Relaxed structures: amorphous SiO2/HfO2 with an oxide layer of 50% Al and 50% Ti

Each slab has the added oxide between SiO2 below and HfO2 above. Learned potentials melted, quenched and relaxed it. DFT then relaxed only its middle, for up to 12 steps.

A slab (Al4Hf24O110Si24Ti4), relaxed in r2SCAN:
166
Lattice="10.5 0 0 0 10.5 0 0 0 29" pbc="T T F"
O 10.183 8.895 5.309
O 0.717 1.18 5.532
O 9.416 6.224 5.58
O 10.373 3.712 5.658
O 7.665 4.291 5.929
O 4.187 0.811 6.027
Si 0.645 10.102 6.004
O 5.076 3.48 6.072
Si 9.2 7.764 6.075
O 7.568 8.087 6.128
O 2.51 2.918 6.209
Si 9.216 4.729 6.234
O 2.205 9.547 6.16
Si 0.905 2.618 6.335
O 4.89 8.663 6.482
Si 3.995 2.358 6.601
O 5.842 6.102 6.639
Si 6.223 4.49 6.677
Si 3.746 9.859 6.7
Si 6.169 7.696 6.937
O 10.27 10.38 7.337
O 9.73 7.758 7.61
O 9.373 4.705 7.864
O 0.59 2.769 7.954
O 4.166 2.169 8.221
O 6.368 3.982 8.205
O 3.679 10.112 8.32
Si 9.988 9.17 8.351
O 6.127 0.39 8.502
O 6.428 7.874 8.561
Si 10.389 3.931 8.876
Si 4.596 0.791 8.983
O 0.977 9.071 8.971
O 8.571 9.499 9.028
Si 7.353 10.477 9.538
O 0.914 4.928 9.665
Si 6.209 4.208 9.795
O 5.781 5.721 9.925
Si 6.201 7.257 10.043
O 7.963 1.339 10.133
O 9.873 3.002 10.059
O 4.254 0.95 10.53
O 2.573 3.088 10.523
O 7.586 3.945 10.562
Si 1.118 9.121 10.635
O 5.162 3.343 10.674
Si 8.525 2.674 10.825
O 7.634 7.323 10.8
O 4.799 7.725 10.771
O 6.596 9.742 10.787
Si 1.77 4.431 10.972
O 2.23 8.031 11.031
Si 3.922 2.437 11.107
O 10.137 8.562 11.092
O 2.93 5.571 11.246
Si 3.452 7.1 11.408
O 1.521 10.488 11.4
Si 8.825 7.876 11.76
O 0.886 4.009 12.278
O 8.884 2.616 12.399
Si 6.827 9.912 12.406
O 9.356 6.566 12.55
O 6.914 0.951 12.747
O 3.608 2.077 12.674
O 8.154 9.007 12.728
Al 2.274 0.744 12.802
O 3.729 7.191 13.06
O 5.613 9.198 13.259
Ti 10.372 2.916 13.5
O 1.063 1.482 13.862
O 2.993 9.994 13.863
Al 7.391 1.987 14.072
Ti 10.118 6.121 14.112
O 1.387 6.487 14.071
O 3.401 4.715 14.166
Si 2.967 6.243 14.208
O 6.242 3.427 14.254
Ti 4.23 8.857 14.326
Ti 4.27 3.086 14.54
O 10.002 4.394 14.581
O 9.062 2.019 14.742
O 6.771 5.982 15.035
O 3.384 1.815 15.298
O 9.326 7.326 15.254
O 6.688 1.011 15.355
O 3.413 7.253 15.439
Si 6.393 4.527 15.749
Al 7.629 7.246 15.885
O 7.566 9.026 15.999
O 4.982 9.457 15.999
Hf 1.722 0.814 16.077
O 1.441 9.169 16.11
O 4.896 3.798 16.183
Si 6.48 10.22 16.204
O 0.967 2.728 16.434
O 7.709 3.754 16.369
Hf 9.423 2.527 16.673
Al 2.237 7.564 16.797
Hf 10.053 8.638 16.823
O 10.285 0.446 17.035
O 6.13 5.377 17.338
O 0.638 7.112 17.332
O 2.739 5.594 17.622
O 8.175 7.025 17.577
O 2.896 0.459 17.659
O 9.736 4.32 17.724
O 6.294 0.18 17.763
Hf 1.198 4.189 18.182
Hf 7.908 4.967 18.248
O 3.126 8.13 18.248
Hf 4.767 4.08 18.341
Hf 4.578 9.549 18.282
O 8.477 1.892 18.357
O 9.449 9.037 18.682
O 4.812 2.107 18.811
O 2.891 3.404 18.877
O 5.987 8.273 18.877
O 0.706 2.299 19.011
Hf 9.903 0.589 19.244
O 6.694 3.625 19.162
Hf 2.702 1.48 19.436
Hf 6.662 1.585 19.353
Hf 7.806 7.945 19.425
Hf 2.844 6.507 19.477
O 1.221 5.411 19.837
O 4.451 5.446 19.848
O 4.38 0.002 19.949
O 8.069 6.008 19.912
O 7.979 0.035 20.003
O 1.208 0.055 19.964
O 2.832 1.508 21.582
O 6.331 1.505 21.582
O 9.837 1.51 21.584
O 2.83 6.758 21.58
O 6.335 6.754 21.578
O 9.842 6.76 21.581
O 2.828 4.23 21.779
O 6.33 4.228 21.775
O 9.832 4.231 21.775
O 2.833 9.481 21.781
O 6.332 9.478 21.776
O 9.834 9.48 21.78
Hf 1.083 0.096 22.068
Hf 4.581 0.094 22.067
Hf 8.081 0.092 22.067
Hf 1.081 5.347 22.064
Hf 4.579 5.342 22.06
Hf 8.08 5.343 22.063
Hf 2.828 2.757 23.167
Hf 6.328 2.756 23.167
Hf 9.831 2.759 23.167
Hf 2.832 8.006 23.167
Hf 6.332 8.004 23.165
Hf 9.835 8.008 23.169
O 1.081 1.466 23.54
O 4.58 1.461 23.54
O 8.077 1.461 23.538
O 1.081 6.714 23.541
O 4.583 6.709 23.534
O 8.082 6.711 23.534
O 1.077 3.908 23.594
O 4.58 3.902 23.588
O 8.08 3.903 23.59
O 1.084 9.156 23.597
O 4.583 9.151 23.592
O 8.08 9.152 23.593

A slab (Al4Hf24O110Si24Ti4), relaxed in r2SCAN:
166
Lattice="10.5 0 0 0 10.5 0 0 0 29" pbc="T T F"
O 1.71 0.561 5.357
O 2.025 3.406 5.485
O 2.77 6.049 5.747
O 9.518 6.581 5.737
O 8.828 3.955 5.796
O 10.242 9.147 5.831
O 4.935 7.755 5.86
O 2.35 8.626 5.865
Si 1.447 2 6.078
O 10.325 1.927 6.201
Si 1.227 9.735 6.2
O 7.623 1.511 6.306
Si 3.375 7.465 6.315
O 7.717 8.217 6.412
Si 2.111 4.739 6.461
Si 9.323 7.994 6.519
Si 8.882 2.516 6.573
Si 9.522 5.212 6.58
Si 6.15 8.318 6.832
O 5.924 9.937 6.924
O 0.576 4.932 6.959
Si 6.875 0.625 7.472
O 2.175 1.933 7.535
O 3.033 4.495 7.756
O 1.116 10.161 7.79
O 8.635 5.38 7.947
O 3.365 7.484 7.941
O 9.944 7.774 8.025
O 8.842 2.826 8.171
O 5.944 7.46 8.211
O 8.086 10.448 8.317
O 5.98 1.523 8.464
Si 1.67 0.915 8.688
Si 8.258 4.146 8.922
Si 4.543 7.228 9.03
O 6.67 3.954 9.146
Si 3.414 4.42 9.32
Si 10.482 8.174 9.529
O 2.807 0.133 9.563
Si 5.82 2.637 9.63
O 4.297 3.111 9.65
O 0.819 1.852 9.709
O 4.282 5.762 9.669
O 1.573 8.285 9.835
Si 8.417 10.284 9.876
O 9.859 9.6 9.982
O 4.233 8.406 10.103
O 2.082 4.192 10.215
O 8.988 4.464 10.283
Si 2.832 9.197 10.338
O 7.205 9.382 10.514
O 8.552 1.225 10.593
O 9.917 7.126 10.639
Si 1.373 2.882 10.891
O 6.229 2.045 11.119
Si 7.686 1.805 11.837
O 2.301 2.004 11.836
Si 9.293 4.217 11.828
O 0.209 3.469 11.861
O 5.976 7.229 11.886
Si 6.85 8.613 11.894
O 2.797 9.543 11.932
Si 9.525 7.157 12.21
O 8.155 3.235 12.413
O 8.298 8.192 12.496
Al 1.981 0.496 12.585
O 9.216 5.618 12.619
O 5.902 9.625 12.777
O 0.305 0.209 12.997
O 8.067 0.753 13.047
O 4.904 5.143 13.192
O 0.164 7.72 13.221
Si 5.463 6.621 13.322
Ti 4.382 9.569 13.725
Si 9.487 0.551 13.85
O 3.198 0.509 13.87
O 4.224 7.667 13.956
O 6.613 6.885 14.396
Al 4.054 4.434 14.548
O 2.532 5.516 14.507
O 9.791 1.955 14.639
Ti 10.373 8.241 14.928
O 9.34 9.869 15.021
O 4.234 2.82 15.055
Ti 3.023 6.869 15.41
O 1.698 8.221 15.446
O 4.86 10.127 15.41
Al 3.651 1.247 15.47
O 9.13 7.132 15.5
O 1.561 3.516 15.827
Al 7.427 7.145 15.841
Ti 0.526 2.101 15.931
O 4.69 5.511 15.891
O 1.899 0.795 16.026
O 7.018 8.523 16.96
O 7.177 5.974 17.217
O 2.689 6.346 17.231
O 10.274 0.713 17.321
O 4.031 1.116 17.271
O 10.18 3.229 17.332
O 10.418 8.668 17.294
O 7.018 0.564 17.395
O 7.008 3.403 17.354
O 3.424 8.904 17.428
Hf 5.315 4.55 17.539
O 10.347 5.761 17.522
Hf 1.6 9.809 17.503
Hf 5.252 9.926 17.523
Hf 1.577 4.549 17.613
Hf 8.676 9.845 17.576
O 3.479 3.804 17.729
Hf 8.672 4.514 17.85
Hf 6.913 1.94 18.91
Hf 3.507 2.129 18.931
Hf 6.919 7.238 18.895
Hf 10.449 7.216 18.895
Hf 3.338 7.341 18.883
Hf 10.371 1.919 18.974
O 5.27 8.369 18.959
O 8.628 8.354 19.014
O 1.566 3.064 19.052
O 5.191 5.844 19.133
O 1.62 8.379 19.131
O 1.712 0.544 19.18
O 5.289 3.095 19.2
O 8.708 0.494 19.335
O 8.654 3.088 19.303
O 5.222 0.529 19.358
O 1.68 5.828 19.409
O 8.59 5.808 19.401
O 3.424 1.677 21.013
O 6.924 1.684 21.018
O 10.418 1.681 21.007
O 3.433 6.926 21.008
O 6.939 6.932 21.012
O 10.423 6.927 21.003
O 3.429 4.398 21.209
O 6.928 4.405 21.215
O 10.428 4.399 21.204
O 3.431 9.65 21.2
O 6.929 9.654 21.207
O 10.426 9.653 21.197
Hf 1.677 0.266 21.486
Hf 5.179 0.269 21.498
Hf 8.677 0.273 21.492
Hf 1.678 5.512 21.49
Hf 5.179 5.517 21.497
Hf 8.681 5.52 21.494
Hf 3.425 2.927 22.6
Hf 6.926 2.934 22.605
Hf 10.425 2.928 22.596
Hf 3.431 8.18 22.591
Hf 6.934 8.182 22.597
Hf 10.429 8.181 22.587
O 1.67 1.632 22.961
O 5.172 1.635 22.974
O 8.678 1.639 22.97
O 1.676 4.075 23.024
O 5.173 4.078 23.029
O 8.678 4.082 23.025
O 1.679 6.884 22.956
O 5.184 6.885 22.967
O 8.689 6.888 22.969
O 1.68 9.326 23.011
O 5.179 9.326 23.021
O 8.682 9.332 23.018

A slab (Al4Hf24O110Si24Ti4), relaxed in r2SCAN:
166
Lattice="10.5 0 0 0 10.5 0 0 0 29" pbc="T T F"
O 8.546 9.016 5.267
O 9.991 1.163 5.464
O 8.214 6.169 5.497
O 1.482 3.083 5.893
O 9.409 3.753 5.91
Si 7.879 7.685 6.031
Si 9.007 10.452 6.019
O 6.736 4.058 6.093
O 7.59 0.715 6.236
O 2.165 5.665 6.176
O 6.249 7.796 6.186
Si 10.462 2.546 6.253
Si 8.198 4.75 6.34
O 4.088 3.887 6.513
O 3.49 7.952 6.479
Si 2.477 4.132 6.661
O 5.176 10.099 6.702
Si 4.969 8.501 6.924
Si 5.566 3.624 7.141
Si 2.273 7.023 7.074
O 0.841 7.789 7.123
Si 6.334 0.602 7.254
O 9.816 9.944 7.344
O 5.664 2.043 7.454
O 8.616 7.689 7.468
O 10.492 2.224 7.836
Si 10.016 8.405 7.845
O 8.33 4.993 7.957
O 2.137 4.033 8.245
O 5.89 4.426 8.54
O 4.992 8.235 8.513
O 6.987 0.029 8.619
O 2.608 6.528 8.599
Si 7.31 4.896 9.221
Si 0.089 1.659 9.333
Si 1.897 5.211 9.334
O 10.387 8.276 9.387
O 1.443 0.758 9.518
O 9.203 0.921 9.656
O 0.294 5.323 9.75
Si 7.842 0.135 10.028
Si 4.427 8.322 10.003
O 6.981 6.22 10.136
O 3.05 9.16 10.07
O 8.29 3.992 10.15
O 0.171 2.855 10.42
Si 9.857 4.248 10.596
O 2.678 4.801 10.656
O 4.429 6.832 10.702
Si 2.043 10.292 10.683
O 8.484 9.305 10.765
O 5.823 8.697 10.851
Si 9.995 8.726 10.877
O 6.951 0.891 11.119
Si 6.019 7.06 11.16
O 0.705 9.695 11.393
O 2.99 0.505 11.771
O 10.069 7.464 11.888
Si 2.796 4.512 12.227
O 9.72 4.585 12.173
O 5.113 1.998 12.55
O 2.596 2.93 12.475
Si 6.632 1.361 12.642
Si 3.549 1.671 12.728
O 6.299 6.772 12.718
O 4.224 4.908 12.775
O 7.744 2.464 13.039
O 1.6 5.298 13.01
Ti 0.498 6.698 13.224
Al 9.103 3.474 13.368
O 6.528 0.135 13.702
Al 5.222 5.885 13.709
O 1.879 7.824 13.687
O 10.494 2.76 14.238
O 3.309 1.17 14.277
O 4 9.225 14.574
O 8.492 4.554 14.671
O 9.892 6.842 14.734
Si 3.01 7.935 14.829
O 4.008 6.615 14.919
Al 5.703 9.782 14.919
O 5.83 4.783 15.01
O 2.677 3.846 15.331
Ti 1.031 3.031 15.587
Si 7.213 4.037 15.557
Ti 3.18 0.202 15.759
O 7.029 2.47 15.821
O 6.372 8.516 15.876
Ti 9.365 5.87 16.106
O 1.621 1.292 16.163
O 0.341 4.772 16.23
Hf 4.061 4.828 16.228
O 2.274 8.448 16.185
O 4.993 0.421 16.264
O 7.691 4.887 16.867
Hf 6.526 1.456 17.494
O 5.107 3.657 17.488
O 8.574 7.115 17.462
O 3.121 5.941 17.617
O 0.025 2.91 17.727
Hf 6.823 8.174 17.715
O 0.127 10.116 17.835
O 7.583 10.238 17.786
O 2.769 10.279 17.836
O 0.474 6.672 17.872
O 2.527 3.121 17.953
O 5.817 6.348 17.974
Hf 1.33 8.52 18.089
Hf 1.269 4.779 18.204
Hf 1.284 1.335 18.259
O 7.381 3.026 18.405
Al 6.603 4.721 18.443
O 5.146 8.561 18.943
O 5.082 1.326 18.973
Hf 4.006 3.141 19.321
Hf 4.205 6.515 19.293
Hf 9.103 10.125 19.333
Hf 9.133 3.01 19.379
Hf 9.358 6.703 19.372
Hf 4.018 10.135 19.389
O 10.338 4.797 19.552
O 2.685 8.293 19.646
O 10.427 8.422 19.645
O 10.357 1.332 19.685
O 5.198 4.751 19.73
O 7.874 5.09 19.723
O 7.878 8.316 19.718
O 2.658 1.361 19.85
O 2.635 4.91 19.823
O 7.913 1.242 19.896
O 3.79 3.106 21.449
O 3.792 6.604 21.448
O 3.791 10.102 21.448
O 9.04 3.107 21.456
O 9.043 6.603 21.455
O 9.043 10.104 21.456
O 1.262 3.108 21.645
O 6.514 3.11 21.648
O 1.264 6.608 21.646
O 6.516 6.61 21.649
O 1.263 10.109 21.647
O 6.515 10.111 21.647
Hf 2.377 1.36 21.932
Hf 7.629 1.36 21.939
Hf 2.378 4.858 21.933
Hf 7.63 4.859 21.941
Hf 2.379 8.358 21.933
Hf 7.631 8.36 21.94
Hf 5.043 3.108 23.034
Hf 10.295 3.108 23.039
Hf 5.043 6.609 23.034
Hf 10.295 6.608 23.038
Hf 5.042 10.108 23.033
Hf 10.295 10.108 23.04
O 3.748 1.357 23.403
O 8.999 1.36 23.412
O 3.75 4.86 23.404
O 9 4.86 23.415
O 3.749 8.356 23.406
O 9.001 8.356 23.413
O 0.941 1.359 23.46
O 6.189 1.359 23.461
O 0.942 4.857 23.459
O 6.189 4.858 23.462
O 0.941 8.36 23.459
O 6.189 8.361 23.46

A slab (Al4Hf24O110Si24Ti4), relaxed in r2SCAN:
166
Lattice="10.5 0 0 0 10.5 0 0 0 29" pbc="T T F"
O 1.194 2.421 5.422
O 9.444 0.815 5.782
O 3.773 2.955 5.847
O 1.853 4.984 5.805
O 1.628 7.661 5.9
Si 2.246 3.444 6.14
O 3.962 6.274 6.126
O 5.391 8.342 6.056
O 7.312 9.922 6.081
O 5.031 0.62 6.196
Si 0.433 1.247 6.244
O 1.341 10.381 6.201
O 9.752 8.802 6.37
Si 2.404 6.354 6.495
O 6.418 5.698 6.627
Si 0.856 8.887 6.638
Si 8.786 10.09 6.633
Si 5.823 9.786 6.67
Si 4.861 2.137 6.754
O 6.269 3.005 6.766
Si 5.295 6.881 6.769
Si 6.443 4.4 7.619
O 0.125 1.775 7.747
O 2.088 3.343 7.739
O 2.34 6.485 8.124
O 1.108 8.76 8.236
O 8.699 10.322 8.249
O 4.353 1.982 8.305
O 5.719 9.681 8.298
O 5.27 7.155 8.371
O 5.158 4.375 8.615
O 7.704 4.504 8.65
Si 0.986 2.712 8.727
Si 1.553 7.498 9.137
Si 5.941 8.342 9.227
O 0.121 3.906 9.374
Si 4.607 3.096 9.47
O 7.56 8.322 9.473
O 0.335 6.62 9.729
Si 8.341 9.741 9.678
O 1.565 2.123 10.149
Si 7.83 4.449 10.289
O 7.406 0.305 10.447
O 5.601 2.289 10.443
Si 0.106 5.16 10.374
O 2.494 7.892 10.423
O 3.495 3.684 10.479
O 9.714 9.546 10.473
O 5.322 8.123 10.7
O 8.017 2.911 10.808
O 6.528 5.205 10.897
O 9.09 5.245 10.906
Si 6.954 1.718 11.064
Si 2.117 3.266 11.228
O 1.234 4.64 11.413
Ti 5.971 6.724 11.71
O 1.43 9.657 11.896
Si 10.345 9.682 11.933
Si 2.319 8.289 12.026
O 7.402 7.431 12.483
O 6.709 1.411 12.638
O 9.802 0.492 12.737
O 2.233 2.736 12.742
O 1.655 7.095 12.831
O 9.856 8.42 12.839
O 3.551 8.793 12.974
O 4.989 6.174 13.128
Ti 8.555 7.696 13.829
Ti 6.633 0.574 14.199
O 9.82 6.12 14.197
O 8.062 9.613 14.214
O 5.511 9.706 14.229
Si 9.372 0.12 14.255
Si 1.901 3.268 14.26
Al 1.118 6.37 14.301
O 1.934 4.848 14.528
Si 4.039 9.063 14.503
O 0.519 2.652 14.815
O 8.523 1.352 14.937
Ti 5.391 6.128 14.856
O 7.207 6.364 14.929
O 3.151 2.64 15.131
O 5.693 1.721 15.24
O 5.191 4.357 15.245
O 0.051 10.079 15.153
O 4.281 7.624 15.319
O 3.211 10.149 15.414
Si 4.669 2.89 15.626
Al 8.845 5.793 15.64
Al 9.553 2.594 15.678
O 1.324 7.422 15.794
O 8.586 4.036 15.884
O 9.009 7.706 15.893
Al 0.093 8.69 16.187
Hf 2.839 0.243 17.287
O 4.458 2.804 17.252
O 9.564 2.009 17.383
O 3.993 5.694 17.49
O 9.282 5.81 17.484
O 1.358 9.322 17.457
Hf 2.749 7.326 17.64
O 3.888 9.038 17.634
O 9.383 9.351 17.604
O 1.855 2.159 17.682
O 1.505 5.532 17.692
O 6.828 5.787 17.679
O 6.829 9.307 17.673
O 7.02 2.231 17.75
Hf 8.03 4.053 17.935
Hf 8.073 7.59 17.928
Hf 2.824 3.989 18.006
Hf 8.098 0.49 18.068
O 4.297 0.623 18.787
Hf 0.331 2.147 19.087
Hf 5.459 2.267 19.096
Hf 0.132 5.723 19.112
Hf 5.356 5.764 19.119
Hf 5.317 9.207 19.081
O 9.544 3.925 19.226
Hf 0.215 9.292 19.198
O 4.227 7.411 19.332
O 1.534 7.506 19.411
O 9.492 7.504 19.351
O 9.474 0.535 19.495
O 4.214 3.966 19.453
O 1.523 0.411 19.569
O 6.728 0.492 19.615
O 1.515 3.914 19.613
O 6.755 4.016 19.582
O 6.75 7.528 19.566
O 0.364 2.23 21.244
O 5.614 2.228 21.246
O 0.363 5.731 21.243
O 5.613 5.731 21.245
O 0.363 9.232 21.243
O 5.613 9.229 21.244
O 2.892 2.223 21.441
O 8.142 2.224 21.441
O 2.892 5.721 21.44
O 8.142 5.722 21.442
O 2.891 9.223 21.44
O 8.141 9.223 21.44
Hf 1.778 0.473 21.729
Hf 7.028 0.472 21.728
Hf 1.779 3.972 21.729
Hf 7.029 3.974 21.73
Hf 1.779 7.473 21.727
Hf 7.029 7.473 21.729
Hf 4.364 2.222 22.83
Hf 9.615 2.223 22.83
Hf 4.364 5.722 22.83
Hf 9.615 5.723 22.828
Hf 4.365 9.221 22.828
Hf 9.615 9.223 22.829
O 0.41 0.477 23.202
O 5.66 0.474 23.201
O 0.41 3.978 23.199
O 5.659 3.977 23.201
O 0.41 7.478 23.199
O 5.66 7.477 23.202
O 3.219 0.472 23.255
O 8.47 0.473 23.253
O 3.219 3.971 23.255
O 8.469 3.972 23.257
O 3.219 7.471 23.253
O 8.47 7.473 23.254

A slab (Al4Hf24O110Si24Ti4), relaxed in r2SCAN:
166
Lattice="10.5 0 0 0 10.5 0 0 0 29" pbc="T T F"
O 4.05 3.231 5.375
O 6.595 4.036 5.447
O 1.349 4.02 5.627
O 7.47 6.649 5.638
O 6.12 1.372 5.784
O 5.039 7.69 5.793
O 3.249 5.728 5.858
Si 5.555 2.891 5.96
O 9.084 4.483 6.046
O 6.96 9.418 5.995
Si 2.902 4.169 6.107
Si 7.578 5.099 6.212
Si 6.583 7.89 6.274
O 8.576 0.774 6.466
Si 0.034 3.964 6.612
Si 3.808 7.034 6.622
Si 7.029 0.372 6.721
O 2.605 8.134 6.731
O 0.008 2.388 6.999
O 0.534 10.145 6.964
Si 9.966 0.881 7.276
O 5.448 2.96 7.566
Si 1.488 8.949 7.617
O 2.979 3.756 7.699
O 6.995 5.216 7.747
O 0.316 5.029 7.803
O 6.71 7.757 7.899
O 4.504 6.445 7.996
O 0.514 7.755 8.173
O 6.599 0.377 8.345
Si 4.164 3.02 8.523
Si 6.077 6.374 8.465
O 2.411 9.719 8.703
O 9.461 0.794 8.806
Si 0.559 6.25 8.814
O 3.743 1.508 8.931
Si 7.935 0.37 9.434
Si 2.748 0.491 9.696
O 4.764 4.04 9.66
O 9.746 5.867 9.778
O 1.865 6.133 9.755
O 6.077 6.191 10.05
O 1.562 1.446 10.3
O 7.995 9.497 10.3
O 7.53 1.526 10.462
O 10.114 3.26 10.533
O 7.624 4.285 10.483
Si 5.996 4.445 10.713
Si 9.206 4.621 10.693
O 3.598 10.358 10.913
Si 0.447 2.093 11.313
Si 2.332 6.221 11.332
O 3.592 7.222 11.442
Al 5.284 6.947 11.528
O 5.688 2.969 11.563
O 10.066 0.774 11.737
Si 6.756 1.778 11.835
O 9.143 7.691 11.805
Si 7.914 8.742 11.76
O 2.723 4.751 11.904
O 6.469 8.091 11.995
O 5.419 5.253 12.076
O 9.41 5.128 12.228
O 1.06 6.764 12.211
Si 4.196 0.387 12.309
O 5.828 0.512 12.289
Si 10.005 6.594 12.626
O 3.612 1.812 12.768
O 0.911 2.637 12.793
O 7.778 2.307 12.937
Hf 4.077 3.724 12.899
O 8.317 9.72 13.03
Ti 9.865 0.079 13.369
O 3.783 9.787 13.429
O 1.037 9.895 13.938
O 5.872 3.741 14.186
O 9.779 6.743 14.228
Si 2.539 9.718 14.504
O 9.529 1.426 14.585
Ti 0.297 2.795 14.561
Hf 7.715 2.996 14.762
O 3.49 4.027 14.818
O 9.544 3.998 14.95
O 2.766 8.266 15.242
O 4.736 6.376 15.316
O 3.025 0.401 15.539
O 6.683 1.543 15.624
Ti 5.016 4.578 15.574
Ti 8.699 6.338 15.66
O 7.322 5.009 15.83
Hf 5.176 0.328 15.938
Si 4.134 7.716 15.948
O 5.268 8.878 15.902
O 8.045 7.92 16.05
O 1.164 2.353 16.053
O 5.445 3.858 17.267
Hf 2.174 1.376 17.429
O 9.174 6.01 17.45
O 3.747 7.469 17.525
O 4.19 0.888 17.554
O 6.438 10.424 17.652
O 8.255 2.913 17.773
O 8.854 10.295 17.798
O 2.824 3.371 17.936
O 6.474 6.739 17.91
Hf 7.439 8.606 17.873
O 1.597 9.909 17.892
Hf 7.254 4.864 18.001
O 1.462 6.526 18.058
Al 7.61 1.245 18.236
Al 2.133 8.212 18.426
Al 2.088 4.902 18.471
O 0.586 1.601 18.8
Hf 4.578 3.271 19.13
Hf 9.746 3.08 19.239
Hf 10.139 6.545 19.182
Hf 4.91 6.87 19.245
Hf 10.289 10.171 19.152
Hf 4.95 0.04 19.287
O 6.08 1.746 19.272
O 0.575 4.58 19.259
O 5.896 8.676 19.359
O 5.869 4.884 19.502
O 8.648 8.205 19.453
O 0.624 8.329 19.471
O 3.397 5.147 19.624
O 8.681 1.34 19.743
O 3.437 1.456 19.743
O 8.593 4.903 19.653
O 3.367 8.431 19.711
O 4.558 3.192 21.327
O 9.808 3.193 21.322
O 4.556 6.69 21.32
O 9.805 6.692 21.315
O 4.561 10.196 21.326
O 9.809 10.197 21.319
O 2.028 3.193 21.521
O 7.277 3.19 21.519
O 2.025 6.693 21.51
O 7.276 6.692 21.509
O 2.031 10.195 21.52
O 7.278 10.191 21.517
Hf 3.145 1.445 21.811
Hf 8.394 1.442 21.804
Hf 3.142 4.944 21.804
Hf 8.392 4.942 21.798
Hf 3.142 8.442 21.802
Hf 8.392 8.441 21.796
Hf 0.553 3.193 22.91
Hf 5.806 3.191 22.912
Hf 0.553 6.692 22.902
Hf 5.805 6.69 22.904
Hf 0.555 10.192 22.907
Hf 5.806 10.189 22.911
O 1.699 1.443 23.334
O 4.508 1.445 23.29
O 6.95 1.439 23.331
O 9.756 1.445 23.282
O 1.697 4.945 23.328
O 4.506 4.945 23.282
O 6.95 4.943 23.326
O 9.755 4.948 23.277
O 1.7 8.44 23.327
O 4.508 8.441 23.277
O 6.951 8.438 23.327
O 9.757 8.443 23.272
